Relaxed structures from a DFT study of interstitial O in amorphous In-Ga-Zn oxide (In:Ga:Zn = 1:3:6)

They can include metastable forms and reference structures, such as a clean host or a free molecule. Learned potentials proposed many of the starting structures, and made any amorphous part.

A periodic cell (Ga21In7O85Zn42), relaxed in r2SCAN:
155
Lattice="12.4726 0 0 0 12.4726 0 0 0 12.4726" pbc="T T T"
Zn 1.912 2.042 0.094
O 2.782 5.859 0.109
O 5.972 6.096 0.195
Ga 10.348 6.229 0.228
O 5.669 11.488 0.155
Ga 2.498 9.318 0.347
Zn 9.601 11.896 0.308
O 8.126 0.744 0.486
Zn 12.121 8.851 0.626
Ga 8.806 9.103 0.568
O 11.749 10.83 0.712
O 3.54 0.944 0.781
O 10.925 2.704 0.857
O 4.825 3.682 1.442
O 7.573 3.69 1.372
Zn 11.96 0.898 1.527
O 1.624 3.371 1.554
Zn 3.099 4.714 1.589
Zn 6.427 7.536 1.602
Zn 6.893 12.197 1.562
In 9.034 2.258 1.71
In 12.111 4.397 1.734
O 9.253 10.468 1.817
O 10.276 5.492 1.879
Zn 2.277 11.638 1.885
Ga 4.425 1.956 2.023
O 8.326 7.95 2.005
O 1.899 9.589 2.057
O 10.223 0.504 2.27
O 11.405 8.695 2.414
Ga 11.041 10.52 2.404
O 6.027 1.24 2.54
Ga 6.28 4.231 2.521
O 1.027 0.442 2.558
O 0.649 6.224 2.738
O 5.039 8.427 2.682
O 6.732 10.822 2.822
Zn 9.217 6.59 3.022
O 6.495 5.991 3.072
Zn 8.166 9.644 3.269
Ga 5.14 10.139 3.344
O 3.7 11.279 3.3
O 3.637 5.264 3.414
In 1.286 2.261 3.485
O 3.457 2.024 3.614
O 12.022 3.458 3.573
Ga 12.071 7.483 3.565
Zn 2.273 8.859 3.705
O 7.702 5.673 3.894
Zn 4.668 6.968 3.892
O 8.478 1.94 3.974
Zn 2.002 6.008 4.11
O 11.238 11.121 4.078
Ga 6.64 1.834 4.194
In 9.824 0.173 4.313
O 5.99 3.58 4.258
O 10.673 6.61 4.442
Zn 3.873 0.278 4.514
Zn 4.026 3.705 4.558
Zn 11.624 4.884 4.831
O 0.568 8.509 4.807
O 8.227 8.583 4.793
O 3.025 7.603 4.898
O 5.56 10.085 5.232
O 5.647 0.861 5.387
Zn 12.078 10.068 5.431
O 8.423 11.514 5.355
O 1.163 1.998 5.498
O 5.811 7.133 5.512
O 0.842 5.573 5.636
Zn 9.26 2.69 5.748
Zn 9.681 7.663 5.723
Ga 6.705 8.707 5.823
Zn 6.647 11.717 5.864
O 10.455 1.143 6.032
In 7.021 5.394 5.953
O 3.336 3.797 6.288
O 10.773 3.947 6.265
O 3.241 12.159 6.332
Zn 1.386 0.375 6.442
Zn 12.031 2.53 6.434
O 10.594 9.207 6.444
Zn 1.291 7.54 6.474
O 8.024 3.763 6.674
Zn 4.203 10.475 6.703
Zn 4.28 6.961 6.8
Zn 9.021 10.382 6.755
O 0.327 11.245 6.788
Ga 1.857 4.675 6.902
O 8.642 6.54 6.968
Zn 4.622 0.807 7.223
O 7.563 9.19 7.407
Zn 9.525 4.791 7.516
O 5.568 5.478 7.466
O 2.57 6.339 7.518
O 4.368 8.788 7.503
Zn 11.2 12.443 7.471
O 5.666 11.63 7.612
Zn 4.658 3.845 7.681
O 0.072 1.287 7.836
O 0.467 8.628 7.931
Ga 11.193 9.329 8.225
O 10.144 11.07 8.321
O 1.098 3.94 8.379
Ga 8.268 7.75 8.382
Zn 1.22 10.591 8.377
O 4.846 2.138 8.455
O 9.922 8.233 9.046
O 10.176 4.898 9.272
Ga 4.244 8.778 9.316
Zn 5.864 5.635 9.423
Zn 2.794 5.756 9.419
Ga 5.985 11.604 9.407
In 1.092 1.964 9.469
Zn 12.113 4.736 9.54
O 7.114 7.137 9.599
O 2.58 9.635 9.575
O 4.203 4.443 9.71
O 1.257 12.164 9.666
Zn 1.002 8.323 9.861
O 7.5 12.446 9.931
O 4.215 7.084 9.989
Zn 9.252 11.655 9.988
O 1.013 6.306 10.084
O 12.021 9.801 10.11
O 5.576 9.888 10.065
Ga 4.377 2.659 10.161
O 4.456 12.389 10.223
O 7.027 4.322 10.407
O 12.123 3.038 10.494
Ga 8.884 4.372 10.479
Zn 2.857 11.393 10.481
Zn 10.297 9.031 10.731
O 2.704 2.188 10.773
O 10.566 0.202 11.125
Zn 7.624 1.505 11.148
O 9.202 2.657 11.083
In 0.038 11.613 11.343
O 5.646 2.091 11.482
Ga 10.982 2.06 11.512
Zn 7.359 6.882 11.462
O 9.113 10.33 11.553
O 8.941 5.778 11.694
Ga 1.171 6.333 11.94
Zn 4.334 6.814 11.93
Ga 5.668 9.796 11.922
Ga 4.78 0.474 11.951
O 1.145 8.224 12.073
O 0.289 1.059 12.218
Zn 6.415 4.105 12.246
O 4.16 8.788 12.323
O 2.125 11.056 12.277
O 12.072 5.546 12.387
O 10.364 8.076 12.424
O 7.044 8.689 12.401

A periodic cell (Ga21In7O85Zn42), relaxed in HSE06:
155
Lattice="12.4726 0 0 0 12.4726 0 0 0 12.4726" pbc="T T T"
Zn 1.909 2.035 0.083
O 2.784 5.867 0.117
O 5.675 11.489 0.142
O 5.98 6.102 0.189
Ga 10.362 6.229 0.226
Ga 2.5 9.324 0.339
Zn 9.594 11.887 0.3
O 8.128 0.739 0.487
Zn 12.13 8.862 0.636
Ga 8.816 9.096 0.557
O 11.745 10.839 0.717
O 3.552 0.959 0.765
O 10.909 2.701 0.864
O 4.825 3.683 1.446
O 7.573 3.672 1.382
Zn 11.948 0.891 1.534
O 1.621 3.368 1.548
Zn 3.093 4.712 1.593
Zn 6.436 7.526 1.598
Zn 6.877 12.197 1.559
In 9.029 2.241 1.708
In 12.11 4.394 1.735
O 9.251 10.457 1.804
O 10.283 5.49 1.87
Zn 2.261 11.62 1.899
Ga 4.42 1.96 2.017
O 8.334 7.94 1.992
O 1.909 9.584 2.049
O 10.212 0.503 2.287
O 11.414 8.705 2.42
Ga 11.029 10.519 2.403
O 6.017 1.24 2.532
Ga 6.276 4.218 2.522
O 1.026 0.447 2.554
O 5.067 8.427 2.695
O 0.639 6.226 2.755
O 6.732 10.833 2.838
Zn 9.213 6.566 3.016
O 6.51 5.969 3.084
Zn 8.148 9.62 3.24
Ga 5.148 10.137 3.35
O 3.7 11.261 3.311
O 3.629 5.265 3.417
In 1.289 2.256 3.474
O 3.453 2.021 3.604
O 12.051 3.47 3.565
Ga 12.066 7.488 3.569
Zn 2.258 8.877 3.716
O 7.678 5.69 3.906
Zn 4.668 6.97 3.901
O 8.471 1.928 3.971
Zn 2.002 6.021 4.118
O 11.227 11.121 4.074
Ga 6.637 1.827 4.181
O 5.986 3.563 4.247
In 9.82 0.169 4.321
O 10.668 6.616 4.436
Zn 3.871 0.274 4.513
Zn 4.023 3.702 4.551
Zn 11.635 4.891 4.827
O 0.563 8.517 4.807
O 8.226 8.593 4.786
O 3.024 7.612 4.89
O 5.569 10.079 5.236
O 5.653 0.853 5.373
Zn 12.068 10.076 5.434
O 8.435 11.537 5.386
O 1.157 1.971 5.47
O 5.816 7.131 5.522
O 0.837 5.593 5.65
Zn 9.255 2.692 5.733
Zn 9.673 7.667 5.715
Ga 6.713 8.701 5.816
Zn 6.649 11.714 5.855
O 10.451 1.139 6.027
In 7.03 5.406 5.974
O 10.777 3.937 6.243
O 3.318 3.819 6.276
O 3.25 12.162 6.334
Zn 1.396 0.368 6.445
Zn 12.025 2.502 6.404
O 10.588 9.205 6.444
Zn 1.284 7.545 6.481
O 8.027 3.772 6.664
Zn 4.224 10.48 6.707
Zn 4.286 6.971 6.814
Zn 9.019 10.379 6.765
O 0.324 11.243 6.798
Ga 1.85 4.692 6.908
O 8.647 6.542 6.97
Zn 4.65 0.805 7.212
O 7.565 9.175 7.401
Zn 9.541 4.784 7.5
O 5.569 5.471 7.461
O 2.57 6.344 7.524
O 4.345 8.796 7.518
Zn 11.208 12.447 7.467
O 5.681 11.631 7.618
Zn 4.624 3.854 7.681
O 0.089 1.29 7.83
O 0.45 8.627 7.939
Ga 11.183 9.324 8.218
O 10.154 11.066 8.324
O 4.814 2.142 8.447
O 1.096 3.946 8.377
Ga 8.27 7.747 8.382
Zn 1.177 10.599 8.415
O 9.919 8.239 9.048
O 10.177 4.886 9.262
Ga 4.233 8.785 9.326
Zn 5.877 5.622 9.413
Zn 2.801 5.767 9.424
Ga 5.981 11.604 9.413
In 1.082 1.976 9.462
Zn 12.114 4.728 9.541
O 7.123 7.128 9.595
O 2.573 9.639 9.586
O 4.205 4.442 9.709
O 1.239 12.177 9.685
Zn 1 8.324 9.865
O 7.499 12.439 9.929
O 4.214 7.095 9.998
Zn 9.255 11.653 9.987
O 1.018 6.308 10.098
O 12.032 9.815 10.113
O 5.569 9.891 10.069
Ga 4.367 2.657 10.153
O 4.453 12.382 10.228
O 7.044 4.329 10.416
O 12.118 3.027 10.494
Ga 8.896 4.37 10.478
Zn 2.842 11.402 10.483
Zn 10.319 9.031 10.732
O 2.692 2.194 10.755
O 10.566 0.202 11.131
Zn 7.63 1.501 11.14
O 9.208 2.657 11.077
In 0.032 11.625 11.355
O 5.643 2.091 11.465
Ga 10.981 2.057 11.521
Zn 7.372 6.875 11.456
O 9.122 10.32 11.545
O 8.965 5.78 11.685
Ga 4.788 0.478 11.945
Ga 1.177 6.338 11.948
Zn 4.334 6.822 11.936
Ga 5.675 9.794 11.92
O 1.149 8.224 12.083
O 0.275 1.06 12.229
Zn 6.427 4.112 12.252
O 4.166 8.798 12.334
O 2.118 11.057 12.28
O 12.087 5.549 12.403
O 10.376 8.073 12.424
O 7.054 8.692 12.396

A periodic cell (Ga21In7O85Zn42, charge -1, net moment 1 μB), relaxed in r2SCAN:
155
Lattice="12.4726 0 0 0 12.4726 0 0 0 12.4726" pbc="T T T"
Zn 1.926 2.048 0.097
O 2.786 5.861 0.11
O 5.957 6.136 0.081
Ga 10.36 6.256 0.235
O 5.662 11.48 0.172
Ga 2.501 9.341 0.347
Zn 9.598 11.882 0.283
O 8.131 0.731 0.486
Zn 12.137 8.887 0.641
Ga 8.807 9.082 0.573
O 11.72 10.865 0.702
O 3.566 0.985 0.809
O 10.945 2.698 0.874
O 7.626 3.702 1.41
Zn 11.96 0.916 1.532
O 1.639 3.395 1.527
O 4.944 3.74 1.482
Zn 3.19 4.707 1.577
Zn 6.36 7.537 1.583
Zn 6.906 12.179 1.574
In 9.043 2.244 1.713
In 12.13 4.427 1.731
O 9.226 10.462 1.808
O 10.31 5.535 1.883
Zn 2.29 11.671 1.892
Ga 4.502 2.034 2.013
O 8.317 7.903 1.997
O 1.878 9.623 2.043
O 10.223 0.492 2.285
O 11.398 8.748 2.412
Ga 11.011 10.563 2.402
O 1.028 0.467 2.553
O 6.043 1.209 2.558
O 4.919 8.5 2.642
Ga 6.568 4.379 2.733
O 0.629 6.28 2.698
O 6.128 6.119 2.898
O 6.737 10.819 2.853
Zn 9.104 6.475 3.051
Zn 8.137 9.577 3.24
Ga 5.121 10.165 3.348
O 3.685 11.308 3.311
O 3.502 5.208 3.441
In 1.323 2.299 3.454
Ga 12.032 7.506 3.544
O 3.48 2.036 3.59
O 12.059 3.5 3.576
Zn 2.279 8.843 3.665
Zn 4.625 6.954 3.85
O 8.468 1.923 4.005
O 7.95 5.249 3.967
Zn 1.925 6.007 4.107
O 11.224 11.133 4.087
Ga 6.626 1.824 4.207
In 9.802 0.172 4.333
O 5.964 3.555 4.33
O 10.67 6.622 4.432
Zn 3.866 0.31 4.509
Zn 4.014 3.715 4.563
Zn 11.58 4.902 4.839
O 0.562 8.514 4.788
O 8.212 8.54 4.78
O 3.011 7.597 4.872
O 5.556 10.075 5.236
O 5.639 0.841 5.399
Zn 12.073 10.064 5.421
O 8.42 11.512 5.388
O 1.153 1.978 5.458
O 5.817 7.105 5.501
O 0.807 5.577 5.663
Zn 9.679 7.647 5.717
Zn 9.221 2.69 5.777
Ga 6.694 8.68 5.816
In 7.057 5.349 5.901
Zn 6.637 11.697 5.864
O 10.445 1.143 6.046
O 3.317 3.754 6.307
O 10.757 3.937 6.27
O 3.237 12.158 6.334
Zn 1.387 0.376 6.428
Zn 12.015 2.513 6.371
Zn 1.314 7.547 6.448
O 10.589 9.201 6.44
Zn 4.196 10.47 6.694
O 8.008 3.721 6.773
Zn 4.323 6.93 6.807
Zn 9.018 10.369 6.77
O 0.319 11.249 6.781
Ga 1.856 4.675 6.898
O 8.661 6.517 6.965
Zn 4.623 0.802 7.223
O 7.564 9.168 7.397
O 5.61 5.445 7.456
O 2.591 6.338 7.491
O 4.367 8.78 7.487
Zn 11.21 12.453 7.478
Zn 9.513 4.761 7.553
O 5.66 11.62 7.621
Zn 4.674 3.829 7.667
O 0.086 1.31 7.815
O 0.476 8.629 7.918
Ga 11.2 9.323 8.216
O 10.151 11.072 8.322
O 1.139 3.98 8.422
Ga 8.277 7.725 8.363
Zn 1.221 10.596 8.363
O 4.855 2.126 8.463
O 9.925 8.234 9.041
O 10.17 4.893 9.306
Ga 4.247 8.783 9.299
Zn 5.899 5.578 9.426
Zn 2.787 5.737 9.393
Ga 5.987 11.609 9.413
In 1.102 1.984 9.455
Zn 12.112 4.751 9.567
O 7.12 7.108 9.574
O 2.584 9.65 9.555
O 4.213 4.438 9.706
O 1.253 12.174 9.651
O 4.195 7.086 9.946
Zn 1.014 8.33 9.853
O 7.499 12.459 9.938
Zn 9.247 11.66 9.982
O 1.022 6.325 10.088
O 12.03 9.804 10.101
O 5.59 9.883 10.056
Ga 4.391 2.657 10.168
O 4.46 12.379 10.239
O 12.124 3.036 10.486
O 7.021 4.29 10.486
Ga 8.874 4.372 10.525
Zn 2.851 11.402 10.468
Zn 10.304 9.037 10.724
O 2.712 2.18 10.769
O 10.572 0.204 11.109
O 9.214 2.656 11.115
Zn 7.611 1.532 11.16
In 0.041 11.627 11.335
Zn 7.367 6.903 11.44
O 5.642 2.072 11.492
Ga 10.997 2.06 11.521
O 9.104 10.322 11.539
O 8.954 5.812 11.698
Ga 1.177 6.347 11.949
Zn 4.307 6.821 11.877
Ga 5.664 9.8 11.916
Ga 4.772 0.469 11.971
O 1.146 8.241 12.077
O 0.295 1.067 12.214
O 4.14 8.802 12.271
O 2.125 11.08 12.269
Zn 6.345 4.138 12.364
O 12.074 5.549 12.359
O 10.383 8.099 12.423
O 7.038 8.703 12.414

A periodic cell (Ga21In7O85Zn42, charge -1, net moment 1 μB), relaxed in HSE06:
155
Lattice="12.4726 0 0 0 12.4726 0 0 0 12.4726" pbc="T T T"
Zn 1.922 2.043 0.087
O 2.789 5.865 0.116
O 5.967 6.139 0.078
Ga 10.369 6.252 0.233
O 5.669 11.484 0.157
Ga 2.502 9.344 0.34
Zn 9.59 11.878 0.278
O 8.132 0.733 0.487
Zn 12.137 8.892 0.643
Ga 8.813 9.08 0.561
O 11.723 10.869 0.709
O 3.577 1.001 0.789
O 10.93 2.697 0.878
O 7.621 3.685 1.424
Zn 11.948 0.913 1.537
O 1.634 3.39 1.525
O 4.94 3.735 1.49
Zn 3.178 4.707 1.586
Zn 6.374 7.529 1.585
Zn 6.891 12.184 1.571
In 9.038 2.235 1.711
In 12.129 4.426 1.734
O 9.229 10.456 1.795
O 10.31 5.525 1.873
Zn 2.269 11.649 1.911
Ga 4.493 2.031 2.012
O 8.323 7.907 1.986
O 1.893 9.616 2.04
O 10.211 0.5 2.3
O 11.407 8.75 2.414
Ga 11.003 10.556 2.4
O 1.024 0.47 2.548
O 6.032 1.211 2.554
Ga 6.516 4.354 2.712
O 0.621 6.277 2.716
O 4.954 8.499 2.66
O 6.153 6.099 2.911
O 6.739 10.831 2.863
Zn 9.105 6.466 3.037
Zn 8.126 9.567 3.217
O 3.69 11.297 3.318
In 1.323 2.292 3.444
O 3.502 5.211 3.445
Ga 5.13 10.165 3.351
Ga 12.03 7.509 3.548
O 3.472 2.031 3.583
O 12.085 3.51 3.57
Zn 2.268 8.852 3.676
Zn 4.642 6.96 3.868
O 8.462 1.913 4.005
O 7.909 5.279 3.97
Zn 1.933 6.018 4.114
O 11.211 11.131 4.08
Ga 6.624 1.819 4.197
In 9.8 0.169 4.337
O 5.956 3.539 4.318
O 10.666 6.624 4.424
Zn 3.866 0.306 4.51
Zn 4.006 3.71 4.558
Zn 11.595 4.909 4.838
O 0.558 8.522 4.786
O 8.216 8.561 4.778
O 3.009 7.602 4.873
O 5.567 10.073 5.239
O 5.646 0.836 5.389
O 1.144 1.948 5.432
Zn 12.064 10.071 5.423
O 8.432 11.536 5.415
O 5.827 7.108 5.52
O 0.808 5.595 5.674
Zn 9.672 7.65 5.707
Zn 9.223 2.688 5.768
Ga 6.705 8.681 5.811
In 7.061 5.357 5.917
Zn 6.641 11.697 5.858
O 10.444 1.137 6.04
O 10.764 3.927 6.25
O 3.296 3.77 6.298
O 3.245 12.161 6.336
Zn 1.395 0.366 6.431
Zn 12.015 2.489 6.354
O 10.587 9.197 6.44
Zn 1.309 7.551 6.453
Zn 4.218 10.476 6.697
O 8.014 3.731 6.759
Zn 4.329 6.941 6.827
Zn 9.019 10.364 6.774
O 0.316 11.244 6.79
Ga 1.85 4.693 6.907
O 8.664 6.52 6.964
Zn 4.648 0.799 7.216
O 5.608 5.434 7.449
O 7.568 9.158 7.393
Zn 9.529 4.761 7.532
O 2.593 6.34 7.502
O 4.347 8.789 7.503
Zn 11.216 12.451 7.471
O 5.673 11.623 7.628
Zn 4.638 3.835 7.666
O 0.102 1.306 7.812
O 0.462 8.627 7.926
Ga 11.191 9.317 8.21
O 10.159 11.066 8.324
O 1.121 3.977 8.409
Ga 8.28 7.722 8.362
Zn 1.178 10.601 8.402
O 4.83 2.13 8.455
O 9.922 8.237 9.041
O 10.171 4.883 9.292
Ga 4.235 8.792 9.311
In 1.09 1.993 9.45
Zn 5.918 5.559 9.412
Zn 2.8 5.755 9.404
Ga 5.982 11.61 9.419
Zn 12.112 4.742 9.562
O 7.13 7.096 9.568
O 2.576 9.654 9.567
O 4.216 4.437 9.702
O 1.234 12.184 9.672
Zn 1.011 8.328 9.857
O 7.498 12.453 9.935
O 4.191 7.101 9.96
Zn 9.25 11.659 9.98
O 1.028 6.323 10.101
O 12.038 9.814 10.104
O 5.58 9.889 10.062
Ga 4.381 2.655 10.159
O 4.455 12.373 10.243
O 12.121 3.027 10.488
O 7.04 4.29 10.485
Ga 8.888 4.37 10.518
Zn 2.837 11.409 10.473
O 2.698 2.189 10.748
Zn 10.32 9.036 10.723
O 10.572 0.205 11.117
O 9.222 2.655 11.104
Zn 7.616 1.531 11.151
In 0.035 11.636 11.348
Zn 7.376 6.895 11.434
O 5.638 2.074 11.474
Ga 10.995 2.059 11.527
O 9.116 10.316 11.532
O 8.973 5.808 11.687
Zn 4.312 6.829 11.889
Ga 5.67 9.798 11.917
Ga 4.781 0.474 11.964
Ga 1.185 6.349 11.956
O 1.15 8.238 12.088
O 0.282 1.068 12.222
O 4.147 8.813 12.288
O 2.117 11.078 12.273
Zn 6.367 4.15 12.36
O 12.087 5.555 12.381
O 10.387 8.093 12.421
O 7.05 8.707 12.401

A periodic cell (Ga21In7O85Zn42, charge -1, net moment 1 μB), relaxed in HSE06:
155
Lattice="12.4726 0 0 0 12.4726 0 0 0 12.4726" pbc="T T T"
Zn 1.901 1.969 0.022
O 5.959 6.131 0.034
O 2.767 5.909 0.175
Ga 10.342 6.265 0.217
O 5.697 11.466 0.185
Zn 9.625 11.884 0.247
Ga 2.479 9.394 0.312
O 8.165 0.745 0.451
Ga 8.797 9.092 0.553
Zn 12.126 8.909 0.675
O 11.681 10.874 0.689
O 3.587 0.98 0.769
O 10.878 2.7 0.855
O 1.492 3.362 1.312
O 7.586 3.717 1.43
O 4.878 3.727 1.494
Zn 3.065 4.593 1.526
Zn 6.387 7.477 1.543
Zn 11.968 1.018 1.589
Zn 6.956 12.195 1.555
In 9.005 2.243 1.71
In 12.08 4.418 1.68
O 10.259 5.514 1.847
O 9.197 10.465 1.783
Ga 4.507 1.992 2.006
O 8.29 7.912 1.991
O 1.858 9.677 2.009
Zn 2.233 11.709 1.951
O 10.218 0.492 2.295
O 11.39 8.8 2.447
Ga 10.973 10.611 2.391
O 1.076 0.619 2.546
O 6.107 1.261 2.494
O 5.133 8.637 2.604
Ga 6.432 4.35 2.696
O 0.574 6.324 2.665
O 5.87 6.059 2.851
Zn 9.101 6.477 3.025
O 6.811 10.995 2.994
Zn 8.101 9.585 3.208
O 3.666 11.259 3.337
In 1.455 2.514 3.406
Ga 5.192 10.275 3.351
O 12.057 3.531 3.529
O 2.785 4.422 3.456
O 3.547 1.875 3.583
Ga 12.02 7.535 3.55
Zn 2.231 8.82 3.596
O 7.757 5.393 3.906
Zn 4.816 7.249 3.918
O 8.466 1.941 3.994
Zn 1.899 5.959 4.048
O 11.219 11.147 4.082
Ga 6.623 1.814 4.178
In 9.809 0.19 4.332
O 5.934 3.536 4.32
O 10.641 6.644 4.408
Zn 3.843 0.242 4.553
Zn 4.005 3.543 4.633
O 3.057 7.45 4.586
Zn 11.591 4.923 4.792
O 0.599 8.508 4.807
O 8.217 8.611 4.79
O 5.568 10.095 5.256
O 5.659 0.84 5.388
O 1.189 2.022 5.385
Zn 12.09 10.083 5.411
O 8.463 11.591 5.466
O 5.857 7.171 5.581
O 0.774 5.618 5.697
Zn 9.674 7.687 5.701
Zn 9.23 2.701 5.756
In 7.063 5.385 5.925
Ga 6.737 8.748 5.86
Zn 6.664 11.72 5.86
O 10.464 1.164 6.023
O 10.764 3.948 6.216
Zn 12.026 2.507 6.251
Zn 1.401 0.427 6.373
O 3.329 3.751 6.372
O 10.617 9.208 6.443
O 3.248 12.174 6.383
Zn 1.175 7.49 6.508
O 8.027 3.764 6.733
Zn 4.228 10.491 6.726
Zn 9.061 10.395 6.781
O 0.349 11.28 6.752
Ga 1.859 4.689 6.883
Zn 4.359 6.925 6.896
O 8.67 6.545 6.952
Zn 4.674 0.813 7.224
O 7.606 9.203 7.429
Zn 11.25 0.011 7.459
Zn 9.557 4.784 7.51
O 5.621 5.442 7.459
O 2.588 6.362 7.461
O 4.342 8.791 7.506
O 5.684 11.622 7.629
Zn 4.682 3.827 7.709
O 0.122 1.36 7.756
O 0.456 8.647 7.939
Ga 11.195 9.342 8.229
O 10.2 11.092 8.317
Ga 8.295 7.735 8.367
Zn 1.209 10.626 8.356
O 4.926 2.121 8.479
O 1.183 4.044 8.452
O 9.931 8.246 9.048
O 10.18 4.91 9.274
Ga 4.216 8.793 9.319
In 1.089 2.019 9.409
Zn 5.901 5.569 9.436
Zn 2.761 5.716 9.379
Ga 5.99 11.593 9.418
O 7.113 7.11 9.541
Zn 12.118 4.767 9.589
O 2.571 9.68 9.557
O 1.209 12.199 9.635
O 4.211 4.426 9.718
O 4.16 7.09 9.949
Zn 1.01 8.357 9.877
O 7.499 12.447 9.923
Zn 9.248 11.658 9.959
O 1.031 6.351 10.116
O 12.026 9.816 10.111
O 5.573 9.877 10.065
Ga 4.396 2.635 10.164
O 4.477 12.363 10.255
Zn 2.82 11.462 10.445
O 12.115 3.027 10.464
O 7.04 4.289 10.463
Ga 8.89 4.378 10.489
O 2.708 2.14 10.702
Zn 10.321 9.037 10.738
O 10.559 0.205 11.068
Zn 7.631 1.537 11.118
O 9.226 2.662 11.054
In 0.019 11.637 11.328
Zn 7.371 6.909 11.402
Ga 10.993 2.048 11.506
O 5.653 2.071 11.486
O 9.103 10.319 11.519
O 8.961 5.824 11.653
Zn 4.283 6.826 11.887
Ga 5.658 9.788 11.922
Ga 4.814 0.456 11.973
Ga 1.169 6.375 11.975
O 1.128 8.264 12.094
O 0.224 1.053 12.211
O 2.09 11.114 12.235
Zn 6.368 4.142 12.34
O 12.052 5.581 12.343
O 4.121 8.819 12.282
O 10.37 8.106 12.443
O 7.049 8.698 12.377

A periodic cell (Ga21In7O85Zn42, charge -2), relaxed in r2SCAN:
155
Lattice="12.4726 0 0 0 12.4726 0 0 0 12.4726" pbc="T T T"
Zn 1.909 1.969 0.036
Zn 6.226 4.169 0.004
O 2.715 5.955 0.166
Ga 10.312 6.264 0.239
O 5.693 11.42 0.196
Zn 9.617 11.889 0.242
Ga 2.446 9.394 0.3
O 8.15 0.74 0.456
Ga 8.759 9.078 0.584
Zn 12.093 8.925 0.671
O 11.638 10.883 0.672
O 3.526 0.811 0.802
O 10.87 2.705 0.866
O 4.619 3.565 1.043
O 1.449 3.359 1.304
O 7.526 3.753 1.538
Zn 3.063 4.612 1.477
Zn 11.977 1.033 1.604
Zn 6.33 7.376 1.561
Zn 6.948 12.182 1.556
In 8.975 2.264 1.706
In 12.073 4.431 1.694
O 9.159 10.455 1.805
Ga 4.491 1.992 1.913
O 10.26 5.534 1.883
Zn 2.279 11.756 1.923
O 8.245 7.876 2.031
O 1.861 9.716 2.001
O 10.224 0.467 2.273
O 11.379 8.829 2.449
Ga 10.947 10.65 2.391
O 6.084 1.265 2.459
O 1.079 0.622 2.575
O 0.603 6.36 2.626
O 5.125 8.612 2.616
O 5.592 5.892 2.666
Ga 6.836 4.633 2.993
O 6.796 11.011 3.022
Zn 9.18 6.546 3.117
Zn 8.072 9.574 3.232
In 1.478 2.546 3.407
O 2.778 4.442 3.412
Ga 5.186 10.245 3.37
O 3.625 11.201 3.406
O 3.588 1.914 3.547
Ga 12.102 7.6 3.543
O 12.052 3.544 3.562
Zn 2.355 8.925 3.608
Zn 4.821 7.122 3.867
O 8.457 1.95 3.985
Zn 1.94 6.011 4.007
Ga 6.597 1.844 4.136
O 8.107 5.319 4.142
O 11.204 11.156 4.095
In 9.795 0.211 4.331
O 6.013 3.595 4.376
O 10.744 6.718 4.441
Zn 3.839 0.272 4.525
Zn 4.081 3.641 4.546
O 3.092 7.488 4.601
Zn 11.592 4.963 4.8
O 0.672 8.577 4.796
O 8.235 8.624 4.827
O 5.574 10.075 5.265
O 5.649 0.849 5.362
O 1.236 2.071 5.408
Zn 12.091 10.093 5.403
O 5.885 7.11 5.547
O 8.461 11.607 5.484
Zn 9.223 2.753 5.74
O 0.809 5.644 5.661
Zn 9.696 7.674 5.729
Zn 6.652 11.72 5.822
Ga 6.719 8.711 5.879
O 10.48 1.207 6.004
In 7.137 5.345 6.011
Zn 12.04 2.546 6.226
O 10.779 3.985 6.236
O 3.389 3.823 6.304
Zn 1.403 0.449 6.358
O 10.626 9.22 6.449
O 3.244 12.168 6.365
Zn 1.226 7.518 6.474
Zn 4.21 10.481 6.711
O 0.347 11.312 6.724
Ga 1.883 4.696 6.848
Zn 9.047 10.379 6.77
O 8.061 3.703 6.88
Zn 4.379 6.888 6.857
O 8.734 6.532 6.999
Zn 4.669 0.809 7.212
Zn 11.237 0.036 7.445
O 7.601 9.187 7.448
O 5.645 5.441 7.513
O 2.603 6.38 7.452
O 4.403 8.769 7.467
Zn 9.595 4.749 7.588
O 5.679 11.614 7.605
O 0.108 1.388 7.737
Zn 4.688 3.825 7.703
O 0.47 8.664 7.911
Ga 11.201 9.365 8.24
Zn 1.244 10.622 8.284
O 10.195 11.113 8.304
Ga 8.309 7.723 8.388
O 4.869 2.115 8.475
O 1.228 4.064 8.45
O 9.939 8.258 9.065
Ga 4.233 8.761 9.283
In 1.113 2.015 9.394
O 10.168 4.916 9.361
Zn 2.735 5.687 9.366
Ga 5.999 11.553 9.397
Zn 5.883 5.537 9.506
O 7.123 7.069 9.545
O 2.578 9.653 9.495
Zn 12.117 4.779 9.63
O 1.201 12.187 9.584
O 4.191 4.408 9.733
Zn 1.007 8.359 9.847
O 4.145 7.064 9.924
O 7.495 12.43 9.913
O 5.604 9.824 10.045
Zn 9.242 11.655 9.951
O 1.001 6.355 10.095
O 12.009 9.806 10.101
Ga 4.407 2.626 10.196
O 4.462 12.283 10.224
Zn 2.799 11.424 10.396
O 12.124 3.022 10.455
Ga 8.834 4.359 10.544
O 6.983 4.227 10.555
O 2.717 2.092 10.725
Zn 10.301 9.052 10.758
O 10.554 0.204 11.049
Zn 7.596 1.532 11.12
O 9.212 2.641 11.088
In 0.012 11.637 11.306
Zn 7.365 6.929 11.409
O 5.646 1.937 11.452
Ga 10.997 2.047 11.51
O 9.074 10.324 11.533
O 8.91 5.806 11.709
Zn 4.238 6.824 11.868
Ga 5.645 9.754 11.913
Ga 4.761 0.372 11.957
Ga 1.116 6.393 11.966
O 1.077 8.283 12.072
O 0.22 1.054 12.217
O 4.084 8.816 12.248
O 2.041 11.093 12.17
O 12.008 5.568 12.312
O 5.924 6.156 12.436
O 7.031 8.677 12.401
O 10.335 8.107 12.459
